Relaxed point defects in WIr7 (Fm-3m)

Each is one defect in a periodic cell, named by the atoms that it adds and removes. Nearby atoms may have rearranged, and its site needn't be the most stable one. Unless it was free, the lattice is the bulk crystal's, which may come from another functional.

Cu in place of one W atom (CuIr42W5), relaxed in r2SCAN:
48
Lattice="7.7139 -3.8569 3.8569 7.7139 3.8569 -3.8569 -3.8569 3.8569 7.7139" pbc="T T T"
Ir 3.857 1.928 -1.928
Ir 7.713 1.91 -1.91
Ir 5.765 3.857 -1.905
Cu 0 0 0
Ir 3.824 0.002 -0.002
W 7.714 0 0
Ir 11.604 -0.002 0.002
Ir 5.783 1.925 0.002
Ir 9.645 1.924 0.003
W 3.857 3.858 0.002
Ir 7.712 3.858 -0.029
Ir 3.857 -1.928 1.928
Ir 7.714 -1.91 1.91
Ir 5.783 0.003 1.924
Ir 9.645 0.002 1.925
Ir 0 1.949 1.949
Ir 3.859 1.93 1.932
Ir 7.714 1.931 1.931
Ir 11.569 1.932 1.93
Ir 1.928 3.857 1.928
Ir 5.781 3.853 1.921
Ir 3.857 5.765 1.908
Ir 1.948 0.001 1.951
W 3.857 -0.02 3.837
Ir 5.766 -1.906 3.858
Ir 9.663 -1.905 3.857
Ir 7.715 -0.029 3.858
Ir -1.928 1.928 3.857
Ir 1.924 1.936 3.861
Ir 5.785 1.928 3.857
Ir 9.647 1.921 3.853
W 0 3.855 3.855
Ir 3.856 3.886 3.856
W 7.714 3.877 3.877
Ir 1.908 5.762 3.857
Ir 5.805 5.763 3.856
Ir 1.928 0 5.785
Ir 5.79 0.004 5.793
Ir 0.002 1.925 5.784
Ir 3.857 1.926 5.783
Ir 7.712 1.927 5.782
Ir 1.926 3.855 5.789
Ir 5.788 3.854 5.789
Ir 9.623 3.856 5.763
Ir 3.858 -0.001 7.743
Ir 1.926 1.932 7.711
Ir 5.788 1.932 7.712
Ir 5.806 0 9.619

Cu in place of one Ir atom (CuIr41W6), relaxed in r2SCAN:
48
Lattice="7.7139 -3.8569 3.8569 7.7139 3.8569 -3.8569 -3.8569 3.8569 7.7139" pbc="T T T"
Ir 3.86 1.925 -1.925
Ir 7.714 1.931 -1.926
Ir 3.857 0 0
Ir 11.571 0 0
Ir 5.785 1.928 0
Ir 9.65 1.919 -0.003
W 3.855 3.859 0.017
Ir 7.714 3.857 0
Ir 3.854 -1.925 1.925
Ir 7.714 -1.929 1.928
Ir 1.928 0 1.928
Ir 5.793 0.003 1.938
Ir 9.642 0 1.928
Ir 13.492 -0.003 1.919
Ir 0.003 1.925 1.932
Ir 3.857 1.926 1.926
Ir 7.71 1.932 1.925
Ir 11.571 1.929 1.929
Ir 5.788 3.858 1.926
Ir 5.785 -1.928 3.857
Ir 9.635 -1.919 3.86
W 3.859 0.017 3.859
Ir 7.714 0 3.857
Ir 1.926 1.926 3.858
Ir 5.789 1.926 3.855
Ir 9.639 1.927 3.857
W 0.018 3.858 3.856
Cu 3.857 3.857 3.857
W 7.695 3.856 3.858
Ir 5.788 5.788 3.856
W 3.855 7.697 3.855
Ir 1.93 0.002 5.788
Ir 5.788 0 5.784
Ir 9.639 -0.002 5.782
Ir 0 1.928 5.785
Ir 3.858 1.915 5.799
Ir 7.714 1.928 5.785
Ir 11.57 1.942 5.772
Ir 1.926 3.856 5.788
Ir 5.789 3.859 5.788
Ir 9.639 3.857 5.787
Ir 5.784 -1.926 7.716
Ir 3.857 0 7.714
Ir 1.93 1.926 7.712
Ir 5.788 1.93 7.714
Ir 9.639 1.931 7.716
W 3.859 3.855 7.697
Ir 5.784 -0.002 9.64
